Relaxed crystal structures

Cs5AsS4Cl2 (Amm2), relaxed in HSEsol:
{"group": "Amm2", "cell": {"a": 10.154, "b": 11.316, "c": 8.091}, "sites": [["Cs", "2a", 0, 0, 0], ["Cs", "8f", 0.2638, 0.1912, 0.4935], ["As", "2b", 0.5, 0, 0.9654], ["S", "4c", 0.3255, 0, 0.1194], ["S", "4e", 0.5, 0.1525, 0.8054], ["Cl", "4d", 0, 0.2428, 0.7444]]}

Cs10NbAsS8Cl4 (Imm2), relaxed in HSEsol:
{"group": "Imm2", "cell": {"a": 11.416, "b": 20.354, "c": 8.079}, "sites": [["Cs", "4d", 0, 0.2507, 0], ["Cs", "8e", 0.1897, 0.3808, 0.4866], ["Cs", "8e", 0.1936, 0.1179, 0.4876], ["Nb", "2a", 0, 0, 0.9687], ["As", "2b", 0, 0.5, 0.9576], ["S", "4c", 0.1583, 0, 0.8012], ["S", "4c", 0.3488, 0, 0.297], ["S", "4d", 0, 0.0915, 0.1291], ["S", "4d", 0, 0.4129, 0.1116], ["Cl", "8e", 0.238, 0.2498, 0.7395]]}

Cs10BiAsS8Cl4 (Imm2), relaxed in HSEsol:
{"group": "Imm2", "cell": {"a": 11.403, "b": 20.54, "c": 8.156}, "sites": [["Cs", "4d", 0, 0.2526, 0], ["Cs", "8e", 0.1889, 0.3795, 0.4929], ["Cs", "8e", 0.1963, 0.1187, 0.4899], ["Bi", "2a", 0, 0, 0.9727], ["As", "2b", 0, 0.5, 0.9576], ["S", "4c", 0.1694, 0, 0.795], ["S", "4c", 0.3484, 0, 0.2989], ["S", "4d", 0, 0.0969, 0.1422], ["S", "4d", 0, 0.4136, 0.1103], ["Cl", "8e", 0.2396, 0.2489, 0.7434]]}

Cs10As2S8BrCl3 (Cm), relaxed in HSEsol:
{"group": "Cm", "cell": {"a": 13.867, "b": 20.413, "c": 8.147, "beta": 125.15}, "sites": [["Cs", "2a", 0, 0, 0], ["Cs", "2a", 0.4954, 0, 0.9805], ["Cs", "4b", 0.1869, 0.366, 0.6751], ["Cs", "4b", 0.1889, 0.1305, 0.6733], ["Cs", "4b", 0.3041, 0.1317, 0.2863], ["Cs", "4b", 0.3056, 0.3643, 0.2817], ["As", "4b", 0.4951, 0.2502, 0.9484], ["S", "4b", 0.1482, 0.2477, 0.941], ["S", "4b", 0.3438, 0.2493, 0.6393], ["S", "4b", 0.4932, 0.3365, 0.101], ["S", "4b", 0.4967, 0.1629, 0.1009], ["Br", "2a", 0.7573, 0, 0.4894], ["Cl", "2a", 0.2405, 0, 0.9764], ["Cl", "2a", 0.2554, 0, 0.4893], ["Cl", "2a", 0.7396, 0, 0.9736]]}

K4CS4 (P-43m), no spin, relaxed in HSEsol:
{"group": "P-43m", "cell": {"a": 6.168}, "sites": [["C", "1a", 0, 0, 0], ["S", "4e", 0.1759, 0.1759, 0.1759], ["K", "4e", 0.7186, 0.7186, 0.7186]]}

Cs10SbAsS8Cl4 (Imm2), relaxed in HSEsol:
{"group": "Imm2", "cell": {"a": 11.38, "b": 20.456, "c": 8.125}, "sites": [["Cs", "4d", 0, 0.2516, 0], ["Cs", "8e", 0.1892, 0.3803, 0.4916], ["Cs", "8e", 0.1945, 0.1184, 0.49], ["Sb", "2a", 0, 0, 0.9701], ["As", "2b", 0, 0.5, 0.9592], ["S", "4c", 0.163, 0, 0.7985], ["S", "4c", 0.3482, 0, 0.2998], ["S", "4d", 0, 0.0933, 0.1342], ["S", "4d", 0, 0.4133, 0.1124], ["Cl", "8e", 0.2402, 0.2493, 0.7426]]}

Cs10AsNS8Cl4 (Imm2), relaxed in HSEsol:
{"group": "Imm2", "cell": {"a": 11.16, "b": 19.993, "c": 8.135}, "sites": [["Cs", "4d", 0, 0.2542, 0], ["Cs", "8e", 0.1882, 0.3815, 0.4926], ["Cs", "8e", 0.1943, 0.1148, 0.5028], ["As", "2a", 0, 0, 0.0248], ["N", "2b", 0, 0.5, 0.0565], ["S", "4c", 0.1547, 0, 0.1831], ["S", "4c", 0.3695, 0, 0.686], ["S", "4d", 0, 0.0883, 0.8708], ["S", "4d", 0, 0.4255, 0.9292], ["Cl", "8e", 0.2489, 0.2477, 0.2487]]}

Cs10AsPS8Cl4 (Imm2), relaxed in HSEsol:
{"group": "Imm2", "cell": {"a": 11.263, "b": 20.221, "c": 8.08}, "sites": [["Cs", "4d", 0, 0.2513, 0], ["Cs", "8e", 0.1896, 0.382, 0.4938], ["Cs", "8e", 0.1928, 0.117, 0.4916], ["As", "2a", 0, 0, 0.9658], ["P", "2b", 0, 0.5, 0.9586], ["S", "4c", 0.1531, 0, 0.8057], ["S", "4c", 0.3547, 0, 0.3078], ["S", "4d", 0, 0.0876, 0.12], ["S", "4d", 0, 0.4172, 0.1046], ["Cl", "8e", 0.2432, 0.2495, 0.7434]]}

Cs10As2S8ICl3 (Cm), relaxed in HSEsol:
{"group": "Cm", "cell": {"a": 13.743, "b": 20.578, "c": 8.286, "beta": 124.33}, "sites": [["Cs", "2a", 0, 0, 0], ["Cs", "2a", 0.4905, 0, 0.9518], ["Cs", "4b", 0.1795, 0.3647, 0.6556], ["Cs", "4b", 0.1858, 0.1267, 0.6594], ["Cs", "4b", 0.2921, 0.1327, 0.2553], ["Cs", "4b", 0.2989, 0.3561, 0.2455], ["As", "4b", 0.4837, 0.2502, 0.9115], ["S", "4b", 0.1379, 0.2448, 0.9038], ["S", "4b", 0.3333, 0.2475, 0.6109], ["S", "4b", 0.4788, 0.3356, 0.0597], ["S", "4b", 0.4878, 0.1634, 0.0629], ["I", "2a", 0.7683, 0, 0.4714], ["Cl", "2a", 0.2411, 0, 0.9663], ["Cl", "2a", 0.2538, 0, 0.47], ["Cl", "2a", 0.7336, 0, 0.9462]]}

Cs10TaAsS8Cl4 (Imm2), relaxed in HSEsol:
{"group": "Imm2", "cell": {"a": 11.405, "b": 20.382, "c": 8.068}, "sites": [["Cs", "4d", 0, 0.2507, 0], ["Cs", "8e", 0.1892, 0.3807, 0.4864], ["Cs", "8e", 0.1934, 0.1179, 0.4876], ["Ta", "2a", 0, 0, 0.9687], ["As", "2b", 0, 0.5, 0.9577], ["S", "4c", 0.1587, 0, 0.8012], ["S", "4c", 0.3487, 0, 0.2969], ["S", "4d", 0, 0.0914, 0.1292], ["S", "4d", 0, 0.4129, 0.1118], ["Cl", "8e", 0.2383, 0.2498, 0.7393]]}
